Relaxed structures: P21/c TaON(11-1) on F-43m CdTe(100)

2 cells of TaON(11-1) on 4 of CdTe(100), with [101] along [001]; the film is strained by +3.4% and −0.7% in the plane and −0.7% along its normal. The learned potential PET-MAD placed the film on the substrate, for up to three pairs of terminations. DFT then relaxed up to 6 Å on each side of the interface, with the rest of the substrate held and the rest of the film rigid, and the same atoms of each slab alone.

The interface (28 Cd, 48 N, 48 O, 48 Ta and 28 Te atoms), relaxed in r2SCAN+rVV10:
200
Lattice="4.6152 4.6152 0 -9.2304 9.2304 0 0 0 53.76" pbc="T T F"
Te -0.323 2.311 7.101
Cd 2.305 2.304 7.065
Te -4.938 6.926 7.101
Cd -2.311 6.919 7.065
Te 0.319 6.923 7.096
Te -4.296 11.539 7.096
Cd 0 0.001 8.777
Cd -4.615 4.616 8.777
Cd 0 4.618 8.781
Cd -4.615 9.233 8.781
Te -2.309 4.63 10.427
Te 2.308 4.602 10.427
Te -6.925 9.245 10.427
Te -2.307 9.217 10.427
Cd -2.308 2.308 12.052
Cd 2.308 2.308 12.052
Cd -6.923 6.923 12.052
Cd -2.308 6.923 12.052
Te 0 2.308 13.684
Te -4.615 6.923 13.684
Te 0 6.923 13.684
Te -4.615 11.538 13.684
Cd 0 0 15.316
Cd -4.615 4.615 15.316
Cd 0 4.615 15.316
Cd -4.615 9.23 15.316
Te -2.308 4.615 16.947
Te 2.308 4.615 16.947
Te -6.923 9.23 16.947
Te -2.308 9.23 16.947
Cd -2.308 2.308 18.579
Cd 2.308 2.308 18.579
Cd -6.923 6.923 18.579
Cd -2.308 6.923 18.579
Te 0 2.308 20.211
Te -4.615 6.923 20.211
Te 0 6.923 20.211
Te -4.615 11.538 20.211
Cd 0 0 21.843
Cd -4.615 4.615 21.843
Cd 0 4.615 21.843
Cd -4.615 9.23 21.843
Te 2.294 4.693 23.422
Te -6.887 9.16 23.433
Te -2.314 4.664 23.521
Te -2.317 9.162 23.484
Cd -6.853 11.559 24.914
Cd -2.314 2.34 25.136
Cd -2.397 11.463 25.076
Cd -2.349 6.937 25.249
Te 0.129 1.913 26.527
Te -4.622 11.896 26.696
Te -4.735 6.692 26.853
Te -0.031 7.188 26.885
Cd 0.018 4.494 27.172
Cd -4.87 9.357 27.517
O -1.22 1.734 29.322
O -3.486 8.705 29.274
N 0.274 4.381 29.545
O -6.313 9.407 29.554
N -3.006 5.718 29.659
N -6.57 6.832 29.739
N -5.421 12.819 29.764
Ta -4.453 7.046 29.91
Ta 2.296 4.929 30.08
O 0.885 6.683 30.176
Ta -0.999 5.801 30.303
Ta -7.991 8.213 30.279
O -1.203 7.919 30.39
O 0.989 1.012 30.633
Ta -3.843 4.004 30.608
Ta -2.46 9.701 30.649
Ta -6.185 11.047 30.583
Ta -0.207 2.69 30.701
N -4.177 10.922 30.985
N -1.829 3.97 31.056
N -5.053 5.534 31.234
N 1.76 3.303 31.277
O -3.816 7.988 31.558
O 3.031 5.762 31.671
O -0.673 5.828 32.226
O -7.581 8.16 32.193
N 0.74 8.257 32.608
N -6.187 10.574 32.578
N -0.238 2.919 32.845
N -2.535 9.862 32.75
Ta -4.233 11.193 33.031
Ta -1.93 4.258 33.074
Ta 1.737 2.874 33.313
Ta -5.173 5.188 33.298
O -3.156 5.942 33.288
O -5.459 12.871 33.273
Ta -3.352 8.011 33.49
Ta -1.033 1.085 33.562
O 1.555 4.939 33.639
O -5.358 7.251 33.592
Ta 0.401 6.606 33.823
Ta -6.526 8.927 33.806
N -1.364 7.959 34.035
N 0.964 1.011 34.053
N -4.584 9.552 34.24
N -2.289 2.628 34.28
O -0.893 5.091 34.601
O -3.201 12.014 34.601
O 2.138 2.863 35.289
O -4.785 5.17 35.289
N 3.527 5.302 35.639
N -3.396 7.61 35.639
N 0.314 6.912 35.837
N -6.609 9.22 35.837
Ta 0.855 1.323 36.085
Ta -1.453 8.246 36.085
O -0.344 2.98 36.328
O -2.652 9.903 36.328
Ta 2.295 6.82 36.372
Ta -4.628 9.128 36.372
O -2.503 4.3 36.605
Ta -0.526 5.077 36.561
O -4.81 11.223 36.605
Ta -2.834 12 36.561
Ta 3.222 3.646 36.848
Ta -3.7 5.954 36.848
N 1.453 4.986 37.095
N -5.47 7.294 37.095
N -1.756 6.592 37.297
N -8.679 8.9 37.297
O 1.935 2.114 37.645
O -0.373 9.037 37.645
O -1.957 2.193 38.334
O -4.265 9.116 38.334
N -0.568 4.633 38.683
N -2.875 11.555 38.683
N 3.142 3.935 38.881
N -3.781 6.243 38.881
Ta 1.375 5.269 39.13
Ta -5.547 7.577 39.13
Ta -1.8 6.15 39.416
O 0.176 6.926 39.372
O -6.747 9.234 39.372
Ta -4.107 13.073 39.416
O 0.325 1.323 39.649
O -1.982 8.245 39.649
Ta -0.006 9.023 39.606
Ta -6.928 11.331 39.606
Ta -0.872 2.977 39.892
Ta -3.18 9.899 39.892
N -2.642 4.316 40.14
N -4.95 11.239 40.14
N 1.071 3.615 40.341
N -5.851 5.922 40.341
O 2.455 6.059 40.689
O -4.468 8.367 40.689
O -1.437 6.139 41.378
O -8.36 8.447 41.378
N -0.044 8.605 41.716
N -6.967 10.913 41.716
N -0.963 3.283 41.928
N -3.271 10.206 41.928
Ta -2.728 4.616 42.16
Ta -5.036 11.539 42.16
Ta 1.022 3.222 42.45
O 3.04 3.978 42.351
O -3.882 6.286 42.351
Ta -1.285 10.144 42.45
O 0.832 5.277 42.699
Ta 2.86 6.047 42.667
O -6.09 7.584 42.699
Ta -4.063 8.354 42.667
Ta -0.408 6.973 42.922
Ta -7.331 9.281 42.922
N 0.215 1.383 43.207
N -2.092 8.306 43.207
N 1.541 7.582 43.372
N -5.382 9.89 43.372
O -1.651 5.368 43.776
O -3.958 12.291 43.776
O 1.564 3.198 44.36
O -5.359 5.506 44.36
N 2.76 5.651 44.702
N -4.163 7.959 44.702
N -0.479 7.228 44.956
N -7.402 9.535 44.956
Ta 0.136 1.556 45.352
Ta 1.52 7.14 45.384
Ta -2.171 8.479 45.352
Ta -5.403 9.447 45.384
O -1.082 3.259 45.585
O -3.39 10.181 45.585
Ta -1.311 5.383 45.687
Ta -3.618 12.306 45.687
Ta 2.205 4.042 45.968
O -3.124 4.396 46.015
Ta -4.717 6.35 45.968
O -5.432 11.319 46.015
N 0.746 5.406 46.345
N -6.177 7.713 46.345
N 4.274 4.476 46.36
N -2.649 6.784 46.36
O 1.179 2.57 46.706
O -1.129 9.493 46.706

The strained slab of P21/c TaON(11-1) alone (48 N, 48 O and 48 Ta atoms), relaxed in r2SCAN+rVV10:
144
Lattice="4.6152 4.6152 0 -9.2304 9.2304 0 0 0 30.72" pbc="T T F"
O -1.176 1.717 6.639
O -3.484 8.64 6.639
N 0.327 4.432 6.978
N -3.075 5.804 7.028
N -6.596 6.74 6.978
N -5.382 12.727 7.028
O 0.798 6.828 7.305
O -6.126 9.136 7.304
Ta 2.384 4.859 7.389
Ta -4.538 7.166 7.388
Ta -1.003 5.835 7.669
Ta -7.926 8.143 7.669
O -1.245 7.935 7.818
O -8.169 10.243 7.819
Ta -0.174 2.724 7.997
Ta -3.843 4.056 7.974
Ta -2.481 9.647 7.997
Ta -6.151 10.979 7.974
N -1.833 3.987 8.387
N -4.141 10.91 8.387
N 1.827 3.257 8.632
N -5.096 5.565 8.632
O 3.049 5.723 8.988
O -3.874 8.03 8.988
O -0.642 5.837 9.577
O -7.565 8.145 9.577
N 0.755 8.257 9.968
N -6.168 10.565 9.968
N -0.226 2.911 10.154
N -2.534 9.834 10.154
Ta -1.907 4.25 10.423
Ta -4.215 11.173 10.423
O -3.138 5.944 10.64
O -5.445 12.867 10.64
Ta 1.749 2.873 10.669
Ta -5.174 5.181 10.669
Ta -1.022 1.077 10.904
Ta -3.33 8 10.904
O 1.569 4.934 10.994
O -5.353 7.242 10.994
Ta 0.416 6.608 11.19
Ta -6.506 8.916 11.19
N 0.968 1.016 11.414
N -1.34 7.939 11.414
N -2.267 2.623 11.634
N -4.574 9.545 11.634
O -0.879 5.085 11.971
O -3.187 12.008 11.971
O 2.151 2.857 12.659
O -4.771 5.165 12.659
N 3.541 5.296 13.009
N -3.382 7.604 13.009
N 0.328 6.906 13.207
N -6.595 9.214 13.207
Ta 0.869 1.318 13.455
Ta -1.439 8.241 13.455
O -0.33 2.974 13.698
Ta 2.309 6.814 13.742
Ta -4.614 9.122 13.742
O -2.638 9.897 13.698
Ta -0.512 5.072 13.931
Ta -2.82 11.994 13.931
O -2.489 4.294 13.975
O -4.796 11.217 13.975
Ta 3.236 3.64 14.217
Ta -3.686 5.948 14.217
N 1.467 4.98 14.465
N -5.456 7.288 14.465
N -1.743 6.586 14.667
N -8.665 8.894 14.667
O 1.949 2.108 15.015
O -0.359 9.031 15.015
O -1.943 2.187 15.703
O -4.251 9.11 15.703
N -0.554 4.627 16.053
N -2.861 11.55 16.053
N 3.156 3.929 16.251
N -3.767 6.237 16.251
Ta 1.389 5.263 16.499
Ta -5.533 7.571 16.499
O 0.19 6.92 16.742
O -6.733 9.228 16.742
Ta -1.786 6.144 16.786
Ta -4.093 13.067 16.786
O 0.339 1.317 17.019
O -1.968 8.239 17.019
Ta 0.008 9.017 16.976
Ta -6.914 11.325 16.976
Ta -0.858 2.971 17.262
Ta -3.166 9.893 17.262
N -2.628 4.311 17.509
N -4.936 11.233 17.509
N 1.085 3.609 17.711
N -5.837 5.916 17.711
O 2.469 6.053 18.059
O -4.454 8.361 18.059
O -1.423 6.133 18.748
O -8.346 8.441 18.748
N -0.03 8.6 19.086
N -6.953 10.907 19.086
N -0.949 3.277 19.297
N -3.257 10.2 19.297
Ta -2.714 4.61 19.53
Ta -5.022 11.533 19.53
O 3.054 3.972 19.721
O -3.868 6.28 19.721
Ta 1.036 3.216 19.82
Ta -1.271 10.138 19.82
Ta 2.874 6.041 20.037
Ta -4.049 8.349 20.037
O 0.846 5.271 20.069
O -6.077 7.578 20.069
Ta -0.394 6.967 20.292
Ta -7.317 9.275 20.292
N 0.229 1.377 20.577
N -2.078 8.3 20.577
N 1.555 7.576 20.742
N -5.368 9.884 20.742
O -1.637 5.362 21.145
O -3.944 12.285 21.145
O 1.578 3.192 21.73
O -5.345 5.5 21.73
N 2.774 5.645 22.072
N -4.149 7.953 22.072
N -0.465 7.222 22.326
N -7.388 9.529 22.326
Ta 0.15 1.55 22.722
Ta -2.157 8.473 22.722
Ta 1.534 7.134 22.754
Ta -5.389 9.442 22.754
O -1.068 3.253 22.955
O -3.376 10.175 22.955
Ta -1.297 5.377 23.057
Ta -3.604 12.3 23.057
Ta 2.22 4.036 23.337
Ta -4.703 6.344 23.337
O -3.11 4.39 23.385
O -5.418 11.313 23.385
N 4.288 4.47 23.73
N 0.76 5.4 23.715
N -2.635 6.778 23.73
N -6.163 7.707 23.715
O 1.193 2.564 24.076
O -1.115 9.487 24.076

The interface (28 Cd, 48 N, 48 O, 48 Ta and 28 Te atoms), relaxed in r2SCAN+rVV10:
200
Lattice="4.6152 4.6152 0 -9.2304 9.2304 0 0 0 56" pbc="T T F"
Te -0.024 2.299 6.919
Te -4.64 6.915 6.919
Cd 0.002 0.595 8.99
Cd 0.013 4.02 8.98
Cd -4.614 5.21 8.99
Cd -4.602 8.635 8.98
Te -2.304 4.622 10.504
Te 2.309 4.622 10.515
Te -6.919 9.237 10.504
Te -2.306 9.238 10.515
Cd -2.283 6.926 12.159
Cd 2.286 6.935 12.161
Cd -6.899 11.541 12.159
Cd -2.329 11.551 12.161
Te 0 2.308 13.781
Te -4.615 6.923 13.781
Te 0 6.923 13.781
Te -4.615 11.538 13.781
Cd 0 0 15.413
Cd -4.615 4.615 15.413
Cd 0 4.615 15.413
Cd -4.615 9.23 15.413
Te -2.308 4.615 17.045
Te 2.308 4.615 17.045
Te -6.923 9.23 17.045
Te -2.308 9.23 17.045
Cd -2.308 2.308 18.677
Cd 2.308 2.308 18.677
Cd -6.923 6.923 18.677
Cd -2.308 6.923 18.677
Te 0 2.308 20.308
Te -4.615 6.923 20.308
Te 0 6.923 20.308
Te -4.615 11.538 20.308
Cd 0 0 21.94
Cd -4.615 4.615 21.94
Cd 0 4.615 21.94
Cd -4.615 9.23 21.94
Te -2.308 4.615 23.572
Te 2.308 4.615 23.572
Te -6.923 9.23 23.572
Te -2.308 9.23 23.572
Cd -2.26 2.3 25.139
Cd -2.407 6.946 25.214
Cd -6.769 11.574 25.246
Cd -2.416 11.559 25.194
Te -0.007 6.654 26.705
Te 0.015 2.157 26.773
Te -4.717 6.913 26.908
Te -4.552 11.193 26.917
Cd -4.361 4.377 28.068
Cd -8.533 8.924 28.131
Cd -0.581 4.354 28.308
Cd -4.956 7.982 29.561
Te -6.689 10.08 29.758
Te -2.567 5.112 29.977
O 2.292 4.939 31.618
O -4.666 7.2 31.555
N -2.019 8.696 31.895
N 0.339 1.837 31.977
N -7.504 7.537 32.016
N -0.443 5.388 32.135
Ta 0.867 3.854 32.438
Ta -1.539 10.668 32.447
O -6.523 11.599 32.497
O -4.345 4.68 32.586
Ta -7.492 9.703 32.567
Ta -0.551 7.422 32.703
O 1.564 7.234 32.756
O -5.325 9.493 32.76
Ta -2.284 4.579 32.898
Ta -1.346 1.346 32.997
Ta -3.669 8.245 33.033
Ta -4.616 11.475 32.989
N -2.393 6.575 33.377
N -4.668 13.502 33.36
N -0.811 3.341 33.62
N -3.079 10.191 33.667
O 1.701 4.574 34.005
O -5.254 6.921 33.958
O -0.535 7.716 34.614
O -7.427 10.056 34.572
N -2.715 4.536 34.964
N -4.988 11.466 34.983
N -1.119 1.274 35.144
N -3.443 8.174 35.159
Ta -2.098 6.467 35.427
Ta -4.38 13.436 35.406
Ta -1.177 3.247 35.673
O -0.406 5.257 35.66
O -7.321 7.564 35.653
Ta -3.478 10.155 35.708
Ta 1.67 5.075 35.927
Ta -5.266 7.379 35.907
O 0.9 3.058 35.98
O -1.404 9.975 35.972
Ta 0.266 8.815 36.193
Ta -6.669 11.123 36.175
N 1.596 7.062 36.424
N -5.328 9.369 36.424
N 3.208 3.832 36.629
N -3.726 6.136 36.644
O -1.262 7.522 36.978
O -8.184 9.83 36.978
O -1.182 3.63 37.666
O -3.49 10.553 37.666
N 1.257 5.02 38.016
N -5.666 7.328 38.016
N -4.056 4.114 38.214
N -6.363 11.037 38.214
Ta 1.894 6.963 38.462
Ta -5.029 9.271 38.462
O -1.065 1.149 38.705
Ta 2.775 3.788 38.749
Ta -4.148 6.096 38.749
O -3.372 8.071 38.705
Ta -1.275 7.89 38.938
Ta -8.198 10.197 38.938
O -2.053 5.913 38.982
O -4.36 12.836 38.982
Ta -0.399 4.715 39.225
Ta -2.707 11.638 39.225
N 0.941 2.946 39.472
N -1.367 9.868 39.472
N 0.239 6.659 39.674
N -6.683 8.967 39.674
O -1.931 3.428 40.022
O -4.239 10.35 40.022
O 2.764 4.151 40.71
O -4.159 6.458 40.71
N 0.588 0.925 41.06
N -1.72 7.848 41.06
N -0.11 4.635 41.258
N -2.417 11.557 41.258
Ta 1.224 2.868 41.506
Ta -1.083 9.791 41.506
O 0.573 8.592 41.749
O -6.349 10.899 41.749
Ta -0.202 6.616 41.793
Ta -7.125 8.924 41.793
Ta -1.945 3.795 41.982
O 1.893 6.434 42.026
O -5.03 8.741 42.026
Ta -4.252 10.718 41.982
Ta 3.547 5.236 42.269
Ta -3.376 7.543 42.269
N -2.036 5.774 42.517
N -4.344 12.697 42.517
N -0.43 2.564 42.718
N -2.738 9.487 42.718
O 2.014 3.948 43.066
O -4.908 6.256 43.066
O -0.214 6.979 43.755
O -7.136 9.287 43.755
N -2.362 3.757 44.093
N -4.67 10.68 44.093
N 3.854 5.145 44.304
N -3.069 7.452 44.304
Ta -1.736 5.688 44.537
Ta -4.044 12.61 44.537
O -0.067 4.533 44.728
O -2.374 11.456 44.728
Ta -0.823 2.515 44.827
Ta -3.131 9.438 44.827
Ta 2.002 4.353 45.044
Ta -4.921 6.66 45.044
O 1.232 2.325 45.076
O -1.076 9.248 45.076
Ta 0.621 8.008 45.299
Ta -6.302 10.316 45.299
N 1.954 6.324 45.584
N -4.969 8.631 45.584
N -3.386 5.342 45.749
N -5.693 12.264 45.749
O -0.984 6.765 46.153
O -7.907 9.073 46.153
O -0.847 3.057 46.737
O -3.154 9.979 46.737
N 1.606 4.253 47.079
N -5.316 6.561 47.079
N 0.875 7.937 47.333
N -6.048 10.245 47.333
Ta 2.126 6.244 47.729
Ta -4.796 8.552 47.729
Ta -3.828 5.32 47.761
Ta -6.136 12.243 47.761
O 3.829 5.026 47.962
O -3.094 7.334 47.962
Ta -0.97 7.105 48.064
Ta -7.893 9.413 48.064
Ta -0.003 3.698 48.344
Ta -2.31 10.621 48.344
O -1.956 5.292 48.392
O -4.264 12.214 48.392
N 1.361 2.239 48.722
N 0.431 5.767 48.737
N -6.492 8.075 48.737
N -0.947 9.162 48.722
O -1.475 2.672 49.083
O -3.782 9.594 49.083
